Relaxed structures from a DFT study of these cases:
- an O vacancy with added NH near the interface of amorphous SiO2 on amorphous InGaZnO4 (model 2)
- an O vacancy near the interface of amorphous SiO2 on amorphous InGaZnO4 (model 2)

They can include metastable forms and reference structures, such as a clean host or a free molecule. Learned potentials proposed many of the starting structures, and made any amorphous part.

A periodic cell (Ga20HIn20NO149Si35Zn20), relaxed in HSE06:
246
Lattice="11 0 0 0 11 0 0 0 26.7144" pbc="T T T"
O 6.89 1.208 0.081
O 1.414 6.9 0.057
O 3.523 9.111 0.11
In 10.991 9.178 0.075
Zn 8.904 1.093 0.21
O 7.111 3.708 0.515
Zn 10.585 3.412 0.59
O 6.751 6.78 0.685
H 9.247 7.499 0.67
O 6.853 9.322 0.976
O 9.727 10.591 1.031
Zn 5.864 10.937 1.016
Ga 2.529 10.579 1.127
Zn 2.782 7.653 1.29
N 9.931 7.823 1.342
O 9.391 2.353 1.721
Zn 2.244 2.688 1.685
Zn 0.124 6.295 1.673
O 4.207 0.013 1.843
O 4.065 6.324 1.753
O 1.499 9.197 1.823
O 0.824 4.192 1.924
O 8.956 5.267 1.968
O 1.599 0.94 2.098
In 8.619 9.211 2.349
Zn 10.497 0.818 2.461
In 5.839 6.701 2.609
In 7.892 3.454 2.664
O 3.407 3.415 2.962
O 1.521 6.811 2.965
In 2.979 5.38 3.313
O 6.565 2.06 3.412
O 7.518 7.678 3.463
Ga 4.528 10.28 3.541
O 8.913 10.852 3.573
O 6.812 5.123 3.667
Ga 8.657 6.053 3.705
Ga 1.569 8.563 3.655
O 3.482 8.793 3.764
O 6.331 10.229 3.784
In 0.167 3.729 3.856
Zn 4.748 2.462 3.98
Zn 1.889 0.831 4.198
O 0.179 1.731 4.205
O 9.225 4.118 4.368
O 3.819 0.685 4.501
Ga 7.315 0.707 4.457
O 4.511 6.365 4.462
O 10.03 6.839 4.575
O 0.89 10.043 4.596
O 1.597 4.707 5.109
Zn 6.889 8.713 5.139
Zn 10.08 0.176 5.154
Ga 5.795 5.202 5.327
O 4.563 3.748 5.528
Ga 3.707 7.804 5.492
O 8.608 1.41 5.638
O 1.768 7.834 5.566
O 5.022 9.094 5.985
O 8.283 9.63 6.143
Ga 2.806 3.682 6.167
In 0.221 6.415 6.168
O 6.638 6.779 6.182
O 6.155 1.012 6.26
O 2.413 1.87 6.34
In 9.041 3.299 6.391
O 7.063 4.261 6.418
In 4.267 0.166 6.537
Ga 1.086 9.536 6.459
O 0.01 0.044 6.902
O 3.928 6.775 7.061
O 9.542 5.323 7.171
Zn 7.858 0.423 7.292
Zn 6.197 2.728 7.299
Ga 7.74 5.835 7.344
O 2.682 9.941 7.276
Ga 0.91 1.545 7.419
O 10.896 3.066 7.373
Zn 5.547 7.8 7.507
O 10.867 8.395 7.476
Ga 9.041 8.877 7.597
O 2.845 4.184 7.917
O 8.072 2.307 8.137
O 1.044 6.138 8.191
Ga 2.951 6.02 8.387
O 8.218 7.435 8.374
O 4.409 0.651 8.616
Zn 10.929 4.558 8.629
O 8.369 10.157 8.809
Zn 3.328 2.558 8.893
O 5.413 3.101 9.018
O 1.646 1.505 9.104
O 7.175 5.295 9.083
O 5.415 8.771 9.086
Ga 0.641 7.861 9.248
In 3.543 9.736 9.177
O 2.55 7.779 9.564
Ga 8.601 2.725 9.826
O 4.16 5.802 9.827
Ga 8.697 6.214 9.836
Ga 5.641 4.69 9.928
O 0.483 9.606 10.068
Zn 9.818 10.603 10.052
O 9.953 1.537 10.206
O 9.482 4.414 10.157
O 10.31 7.106 10.256
In 7.039 8.995 10.3
In 5.287 1.378 10.418
Ga 0.683 2.012 10.553
O 3.715 2.672 10.867
O 1.042 3.808 10.912
O 7.352 2.176 11.109
O 3.47 10.578 11.067
Ga 3.68 7.096 11.157
O 7.857 7.165 11.194
O 6.09 10.664 11.303
O 8.711 9.758 11.545
Ga 2.741 3.912 11.7
O 5.917 4.773 11.757
In 1.559 10.119 11.759
Zn 10.569 4.691 11.928
O 5.273 7.878 11.904
O 0.918 1.107 12.124
O 2.987 5.685 12.261
In 9.637 7.967 12.263
O 2.683 8.27 12.291
In 7.622 0.422 12.442
Zn 6.907 3.407 12.681
In 4.38 9.655 12.749
In 6.668 6.443 12.779
O 10.75 6.325 12.854
Zn 1.442 7.053 13.184
O 0.294 9.066 13.314
O 6.194 1.835 13.496
O 2.616 3.423 13.471
O 10.335 3.454 13.618
O 8.07 4.727 13.566
O 8.143 7.584 13.847
O 2.433 10.484 13.81
O 8.954 0.671 13.881
In 0.958 2.121 13.898
O 5.577 10.477 14.181
In 3.47 5.096 14.277
O 5.281 6.221 14.436
Si 1.131 9.853 14.494
Si 9.169 4.077 14.587
Si 5.612 0.984 14.754
O 0.16 0.059 15.014
O 2.168 6.508 15.073
O 4.167 1.548 15.23
Si 9.524 10.948 15.167
O 8.314 2.996 15.444
Si 8.161 8.087 15.381
O 8.995 9.452 15.379
O 4.027 8.228 15.646
O 1.642 2.448 15.745
Si 5.3 7.233 15.734
O 9.86 4.985 15.762
O 6.599 8.146 15.832
O 1.44 8.914 15.765
O 6.598 1.121 16.045
Si 3.169 2.411 16.135
Si 2.517 7.76 16.054
O 3.864 3.989 16.163
O 9.181 0.748 16.517
Si 7.984 1.821 16.492
O 8.84 7.187 16.516
O 5.09 6.215 16.976
Si 9.4 5.799 17.084
Si 4.656 4.731 17.427
O 2.529 7.461 17.624
O 3.189 1.936 17.666
O 5.932 3.874 17.813
O 8.26 5.022 17.924
O 7.962 2.38 18.004
O 10.566 6.144 18.15
O 0.77 0.757 18.39
Si 7.396 3.794 18.498
O 3.664 4.795 18.671
Si 2.04 1.74 18.774
Si 2.575 7.875 19.183
O 9.89 9.739 19.221
O 1.419 3.149 19.259
O 2.979 9.417 19.41
Si 10.866 0.023 19.53
Si 10.863 6.51 19.703
O 1.141 7.483 19.784
O 2.909 1.035 19.95
O 3.655 7.017 20.004
O 7.327 3.814 20.101
Si 3.798 5.428 20.16
O 9.919 1.101 20.303
O 9.706 7.397 20.421
O 0.122 5.106 20.487
Si 2.561 10.557 20.488
Si 1.261 3.96 20.648
Si 9.309 8.96 20.564
O 0.965 10.483 20.604
O 5.243 5.219 20.772
O 7.719 9.004 20.916
O 2.644 4.721 21.03
Si 6.5 4.419 21.349
Si 9.375 0.564 21.739
O 7.756 0.489 21.838
O 0.981 2.84 21.778
O 9.82 9.961 21.793
O 3.204 10.385 21.928
O 7.413 5.458 22.144
Si 7.258 9.956 22.176
O 5.908 3.227 22.257
O 5.671 9.774 22.261
O 9.992 1.513 22.884
Si 4.423 10.513 22.95
Si 0.42 2.235 23.154
O 4.898 1.016 23.267
O 8.829 7.389 23.348
O 9.651 5.001 23.381
Si 8.275 5.866 23.44
Si 5.31 2.533 23.561
O 7.854 9.7 23.672
O 1.307 1.161 24.001
O 3.934 3.222 24.128
O 0.438 3.441 24.214
O 3.921 9.831 24.311
O 0.967 5.946 24.389
Si 8.884 8.649 24.364
Si 10.771 4.863 24.507
O 6.427 2.677 24.734
O 7.472 5.568 24.779
O 10.306 9.176 24.835
O 3.209 7.308 24.882
Si 4.015 8.633 25.375
Si 2.125 6.26 25.478
O 5.591 8.287 25.498
Si 1.117 1.232 25.623
Si 3.443 3.377 25.653
O 8.176 8.14 25.761
O 2.879 4.857 25.887
O 10.145 4.851 26.025
O 10.688 1.772 26.138
O 2.272 2.334 26.201
Si 6.276 2.656 26.347
O 1.487 10.793 26.264
O 4.679 2.918 26.626
Si 6.778 8.16 26.553
In 8.163 5.409 26.674

A periodic cell (Ga20HIn20NO149Si35Zn20), relaxed in HSE06:
246
Lattice="11 0 0 0 11 0 0 0 26.7144" pbc="T T T"
O 6.892 1.281 0.078
In 0.026 9.123 0.071
O 3.554 9.109 0.104
Zn 8.964 1.155 0.189
O 7.141 3.755 0.522
Zn 10.675 3.514 0.627
O 6.754 6.789 0.702
H 9.23 7.489 0.757
O 6.814 9.342 0.948
Zn 5.841 10.968 0.902
O 9.746 10.623 0.996
Ga 2.554 10.576 1.114
Zn 2.71 7.612 1.229
N 9.873 7.918 1.405
O 9.452 2.401 1.718
Zn 2.299 2.645 1.726
O 4.025 6.312 1.716
O 4.234 0.036 1.821
O 1.52 9.214 1.829
O 0.927 4.133 2.027
O 8.979 5.29 1.999
O 1.637 0.915 2.139
Zn 10.797 6.507 2.31
In 8.542 9.288 2.32
Zn 10.546 0.813 2.421
In 7.889 3.415 2.629
In 5.784 6.69 2.6
O 3.493 3.392 2.97
O 1.564 6.862 2.957
In 2.922 5.326 3.233
O 6.586 2.037 3.428
O 7.483 7.643 3.481
Ga 4.568 10.297 3.504
Ga 1.66 8.621 3.645
O 8.92 10.877 3.563
O 6.759 5.083 3.652
Ga 8.518 5.986 3.754
O 3.549 8.796 3.768
O 6.363 10.205 3.794
In 0.105 3.687 3.873
Zn 4.784 2.439 4.019
O 0.164 1.694 4.213
Zn 1.911 0.854 4.252
O 9.148 4.049 4.373
O 4.47 6.309 4.441
O 10.132 6.616 4.368
O 3.856 0.661 4.518
Ga 7.343 0.689 4.465
O 0.926 10.042 4.616
Zn 10.102 0.161 5.144
O 1.565 4.69 5.111
Zn 6.88 8.69 5.142
Ga 5.753 5.172 5.335
Ga 3.722 7.757 5.483
O 4.564 3.7 5.586
O 1.786 7.818 5.558
O 8.622 1.364 5.674
O 5.035 9.043 6.009
In 0.261 6.374 6.116
O 8.308 9.577 6.117
Ga 2.782 3.662 6.16
O 6.633 6.742 6.164
O 6.171 0.979 6.269
O 2.355 1.856 6.287
In 9.015 3.268 6.398
O 7.05 4.24 6.418
In 4.306 0.095 6.535
Ga 1.095 9.519 6.466
O 0.003 0.013 6.917
O 9.551 5.335 7.092
O 3.944 6.719 7.053
Zn 7.868 0.402 7.305
Zn 6.17 2.707 7.29
Ga 7.739 5.81 7.334
O 2.692 9.917 7.279
Ga 0.889 1.529 7.413
O 10.866 3.047 7.383
O 10.87 8.357 7.446
Zn 5.551 7.756 7.52
Ga 9.048 8.851 7.589
O 2.817 4.151 7.917
O 8.052 2.296 8.146
O 1.046 6.121 8.175
Ga 2.951 5.988 8.384
O 8.216 7.409 8.359
O 4.409 0.635 8.607
Zn 10.927 4.553 8.609
O 8.371 10.132 8.798
Zn 3.325 2.535 8.891
O 5.404 3.088 9.017
O 1.641 1.49 9.092
O 7.18 5.275 9.076
O 5.415 8.749 9.086
Ga 0.643 7.839 9.231
In 3.544 9.719 9.18
O 2.551 7.756 9.555
Ga 8.602 2.716 9.825
O 4.16 5.781 9.823
Ga 8.694 6.205 9.832
Ga 5.644 4.674 9.925
O 0.486 9.589 10.048
Zn 9.821 10.59 10.041
O 9.488 4.408 10.138
O 9.953 1.524 10.198
O 10.307 7.098 10.243
In 7.033 8.986 10.304
In 5.289 1.369 10.412
Ga 0.684 2.001 10.545
O 3.707 2.649 10.866
O 1.044 3.795 10.912
O 7.355 2.17 11.111
O 3.468 10.564 11.065
Ga 3.679 7.082 11.152
O 7.856 7.155 11.188
O 6.09 10.657 11.297
O 8.71 9.752 11.536
Ga 2.743 3.898 11.697
In 1.553 10.107 11.747
O 5.922 4.764 11.752
Zn 10.574 4.681 11.923
O 5.271 7.87 11.9
O 0.916 1.096 12.118
O 2.988 5.672 12.257
In 9.637 7.961 12.255
O 2.678 8.257 12.283
In 7.618 0.415 12.441
Zn 6.912 3.401 12.683
O 10.751 6.318 12.842
In 6.669 6.435 12.776
In 4.37 9.644 12.755
Zn 1.443 7.039 13.181
O 0.288 9.065 13.3
O 6.19 1.832 13.494
O 2.619 3.412 13.468
O 10.338 3.451 13.618
O 8.074 4.724 13.564
O 8.145 7.582 13.838
O 2.431 10.474 13.801
O 8.952 0.668 13.877
In 0.959 2.112 13.894
O 5.578 10.473 14.173
In 3.47 5.085 14.277
O 5.28 6.214 14.426
Si 1.126 9.847 14.483
Si 9.173 4.075 14.589
Si 5.611 0.979 14.752
O 0.158 0.055 15.006
O 2.167 6.499 15.073
O 4.166 1.537 15.235
Si 9.522 10.946 15.164
O 8.316 2.995 15.444
Si 8.158 8.085 15.373
O 8.995 9.45 15.374
O 4.023 8.224 15.626
O 1.644 2.442 15.74
Si 5.297 7.23 15.721
O 9.862 4.986 15.763
O 6.594 8.147 15.815
O 1.431 8.903 15.75
O 6.599 1.118 16.042
Si 2.515 7.757 16.047
Si 3.169 2.405 16.137
O 3.869 3.982 16.16
O 9.181 0.748 16.514
Si 7.983 1.821 16.493
O 8.829 7.182 16.509
O 5.092 6.213 16.964
Si 9.397 5.8 17.085
Si 4.654 4.733 17.424
O 2.535 7.481 17.62
O 3.187 1.939 17.671
O 5.926 3.877 17.825
O 8.258 5.018 17.921
O 7.955 2.379 18.005
O 10.555 6.157 18.155
O 0.768 0.772 18.401
Si 7.394 3.795 18.504
O 3.652 4.815 18.658
Si 2.039 1.753 18.784
Si 2.572 7.898 19.179
O 9.883 9.762 19.238
O 1.424 3.167 19.259
O 2.983 9.437 19.413
Si 10.867 0.039 19.546
Si 10.86 6.53 19.706
O 1.133 7.51 19.77
O 2.908 1.051 19.962
O 3.647 7.036 19.999
O 7.334 3.822 20.108
Si 3.801 5.448 20.147
O 9.934 1.121 20.328
O 9.703 7.417 20.429
O 0.135 5.129 20.49
Si 2.564 10.571 20.499
Si 1.272 3.979 20.65
Si 9.309 8.981 20.584
O 0.969 10.49 20.611
O 5.259 5.252 20.728
O 7.72 9.038 20.941
O 2.659 4.735 21.027
Si 6.498 4.45 21.342
Si 9.404 0.583 21.77
O 0.999 2.856 21.776
O 9.832 9.974 21.814
O 7.786 0.523 21.88
O 3.201 10.397 21.942
O 7.402 5.491 22.145
Si 7.268 9.994 22.201
O 5.88 3.28 22.256
O 5.678 9.864 22.271
O 10.035 1.524 22.912
Si 4.418 10.58 22.961
Si 0.456 2.265 23.167
O 4.834 1.102 23.265
O 9.629 4.99 23.378
Si 8.268 5.876 23.446
O 8.836 7.395 23.361
Si 5.274 2.61 23.569
O 7.85 9.704 23.695
O 1.355 1.21 24.022
O 3.922 3.335 24.147
O 0.473 3.488 24.203
O 0.938 6.006 24.311
O 3.964 9.904 24.341
Si 8.887 8.653 24.38
Si 10.773 4.896 24.488
O 6.406 2.729 24.731
O 7.47 5.582 24.789
O 3.231 7.361 24.778
O 10.305 9.189 24.847
Si 2.083 6.384 25.392
Si 4.031 8.657 25.353
O 5.601 8.273 25.473
Si 1.161 1.287 25.645
Si 3.427 3.501 25.673
O 8.184 8.13 25.777
O 2.8 4.968 25.885
O 10.166 4.882 26.013
O 10.74 1.85 26.157
O 2.308 2.401 26.227
Si 6.272 2.732 26.345
O 1.518 10.841 26.275
Si 6.772 8.155 26.545
O 4.689 3.067 26.633
O 1.367 7.155 26.602
In 8.207 5.447 26.674

A periodic cell (Ga20In20O150Si35Zn20), relaxed in r2SCAN:
245
Lattice="11 0 0 0 11 0 0 0 26.7144" pbc="T T T"
In 0.046 9.056 0.077
O 3.528 9.08 0.146
Zn 8.994 1.108 0.24
O 6.938 1.456 0.218
O 7.258 3.973 0.509
Zn 10.607 3.511 0.558
O 6.609 6.884 0.594
O 6.792 9.503 0.799
Zn 5.812 0.145 0.935
O 9.731 10.489 1.017
Ga 2.512 10.57 1.127
Zn 2.672 7.577 1.248
O 9.648 7.898 1.405
O 9.334 6.441 1.47
O 9.415 2.427 1.72
Zn 2.126 2.678 1.722
O 3.955 6.246 1.699
O 4.185 0.078 1.81
O 1.449 9.197 1.824
O 0.728 4.212 2.047
O 1.545 0.907 2.134
In 8.342 9.383 2.333
Zn 10.499 0.8 2.487
In 5.743 6.718 2.509
Zn 10.902 6.162 2.552
In 7.808 3.391 2.655
O 3.367 3.352 2.945
O 1.589 6.878 2.971
In 2.945 5.318 3.321
O 7.444 7.731 3.346
O 6.488 2.018 3.415
O 6.74 5.082 3.462
Ga 4.565 10.29 3.47
O 8.884 10.993 3.523
Ga 1.654 8.606 3.679
O 6.375 10.239 3.72
O 3.562 8.785 3.766
Zn 4.677 2.405 3.955
In 0.077 3.638 4.002
Zn 1.883 0.805 4.231
Ga 8.341 6.17 4.209
O 0.15 1.638 4.293
O 9.064 4.217 4.264
O 4.527 6.319 4.443
O 10.107 6.726 4.36
O 3.817 0.63 4.496
Ga 7.302 0.752 4.52
O 0.885 10.008 4.623
O 1.605 4.711 5.147
Zn 6.915 8.741 5.087
Zn 10.005 0.086 5.195
Ga 5.782 5.099 5.223
O 4.542 3.672 5.525
Ga 3.805 7.761 5.516
O 7.105 6.632 5.64
O 1.865 7.798 5.608
O 8.635 1.477 5.679
O 5.144 9.038 6.025
O 8.401 9.677 5.974
In 0.24 6.372 6.147
Ga 2.798 3.649 6.18
O 6.191 0.972 6.255
O 2.431 1.828 6.359
O 6.982 4.26 6.432
In 4.279 0.142 6.535
In 9.067 3.358 6.493
Ga 1.073 9.48 6.47
O 10.981 10.979 6.944
O 9.509 5.405 7.096
O 4.248 6.708 7.065
Zn 7.911 0.489 7.337
Zn 6.176 2.703 7.298
Ga 7.718 5.88 7.281
O 2.69 9.903 7.256
Ga 0.903 1.473 7.404
O 10.969 3.066 7.424
O 10.784 8.318 7.414
Ga 8.955 8.872 7.515
Zn 5.718 7.954 7.614
O 2.783 4.182 7.97
O 1.165 6.17 8.145
O 7.696 7.626 8.087
O 8.067 2.344 8.173
Ga 3.095 6.127 8.363
O 4.423 0.653 8.609
Zn 0.766 4.317 8.657
O 8.348 10.153 8.755
Zn 3.384 2.486 8.86
O 5.412 3.084 9.017
O 7.234 5.272 9.024
O 1.675 1.434 9.088
Ga 0.619 7.784 9.191
O 5.27 8.78 9.235
In 3.442 9.792 9.208
O 2.568 7.756 9.55
O 4.235 5.805 9.82
Ga 8.582 2.639 9.896
Ga 5.691 4.665 9.911
Ga 8.705 5.94 9.958
O 10.151 7.086 10.05
Zn 9.807 10.519 10.003
O 9.958 1.447 10.147
O 0.474 9.511 10.063
In 6.983 8.905 10.342
In 5.253 1.327 10.482
Ga 0.673 1.958 10.512
O 9.261 4.26 10.545
O 1.024 3.826 10.707
O 3.668 2.652 10.844
O 7.309 2.045 11.132
Ga 3.741 7.119 11.132
O 3.442 10.665 11.097
O 7.852 7.066 11.179
O 6.041 10.581 11.381
O 8.695 9.705 11.516
Ga 2.716 3.942 11.617
O 5.951 4.711 11.739
In 1.537 10.11 11.764
O 5.324 7.851 11.943
Zn 10.541 4.577 12.001
O 0.87 1.101 12.106
O 2.993 5.7 12.209
In 9.641 7.925 12.197
O 2.725 8.293 12.273
In 7.589 0.336 12.495
Zn 6.957 3.354 12.66
O 10.825 6.308 12.705
In 6.689 6.374 12.804
In 4.399 9.664 12.753
Zn 1.481 7.058 13.139
O 0.297 9.039 13.316
O 2.506 3.442 13.384
O 6.184 1.837 13.526
O 8.061 4.691 13.608
O 10.338 3.423 13.665
O 8.202 7.524 13.832
O 2.409 10.512 13.822
O 8.956 0.666 13.894
In 0.957 2.054 13.912
In 3.438 5.063 14.238
O 5.59 10.467 14.22
O 5.261 6.176 14.422
Si 1.123 9.841 14.502
Si 9.164 4.046 14.629
Si 5.598 0.984 14.778
O 0.152 0.05 15.031
O 2.146 6.494 15.058
O 4.136 1.537 15.228
Si 9.514 10.925 15.18
Si 8.168 8.053 15.357
O 9.005 9.419 15.362
O 8.323 2.963 15.491
O 4.014 8.211 15.617
O 1.633 2.484 15.746
Si 5.29 7.216 15.699
O 9.856 4.981 15.783
O 6.59 8.136 15.751
O 1.428 8.903 15.773
Si 2.506 7.743 16.045
O 6.566 1.117 16.085
Si 3.159 2.417 16.142
O 3.87 3.987 16.14
O 9.156 0.696 16.544
Si 7.97 1.785 16.527
O 8.793 7.168 16.538
O 5.111 6.219 16.968
Si 9.382 5.79 17.107
Si 4.657 4.736 17.407
O 2.529 7.474 17.625
O 3.172 1.946 17.674
O 5.917 3.858 17.814
O 7.952 2.341 18.038
O 8.257 4.99 17.95
O 10.544 6.165 18.17
O 0.736 0.774 18.399
Si 7.381 3.761 18.509
O 3.631 4.816 18.628
Si 2.007 1.766 18.773
O 1.381 3.183 19.234
Si 2.558 7.906 19.183
O 9.847 9.768 19.264
O 2.975 9.446 19.43
Si 10.842 0.044 19.555
Si 10.843 6.543 19.722
O 1.113 7.533 19.781
O 2.874 1.076 19.961
O 3.628 7.033 20.002
O 7.302 3.749 20.111
Si 3.782 5.441 20.121
O 9.917 1.129 20.351
O 9.675 7.421 20.448
O 0.12 5.141 20.51
Si 2.548 10.593 20.506
Si 1.252 3.979 20.638
Si 9.278 8.985 20.615
O 0.951 10.494 20.618
O 5.246 5.23 20.687
O 2.649 4.721 21.011
O 7.688 9.053 20.989
Si 6.498 4.463 21.315
Si 9.395 0.589 21.797
O 0.993 2.838 21.756
O 9.819 9.976 21.844
O 7.773 0.542 21.922
O 7.452 5.564 21.976
O 3.197 10.464 21.95
Si 7.239 10.019 22.247
O 5.912 3.361 22.329
O 5.65 9.897 22.363
O 10.049 1.513 22.943
Si 4.381 10.649 23.01
Si 0.476 2.258 23.163
O 4.839 1.166 23.309
O 9.638 4.991 23.285
Si 8.286 5.903 23.308
O 8.886 7.418 23.305
Si 5.297 2.673 23.631
O 7.852 9.718 23.731
O 1.395 1.224 24.027
O 3.947 3.402 24.212
O 0.492 3.497 24.184
O 0.899 6.036 24.295
Si 10.754 4.893 24.428
Si 8.894 8.645 24.364
O 3.844 9.993 24.378
O 7.408 5.597 24.6
O 6.437 2.775 24.79
O 3.166 7.408 24.801
O 10.306 9.16 24.874
Si 2.022 6.416 25.4
O 5.566 8.395 25.36
Si 3.972 8.716 25.356
Si 1.196 1.29 25.652
Si 3.445 3.567 25.74
O 8.15 8.067 25.732
O 10.102 4.851 25.929
O 2.733 5.008 25.919
O 10.754 1.821 26.172
O 2.34 2.415 26.256
O 1.531 10.831 26.262
Si 6.34 2.902 26.405
In 8.204 5.727 26.458
Si 6.709 8.261 26.466
O 1.27 7.179 26.616
O 4.745 3.227 26.696
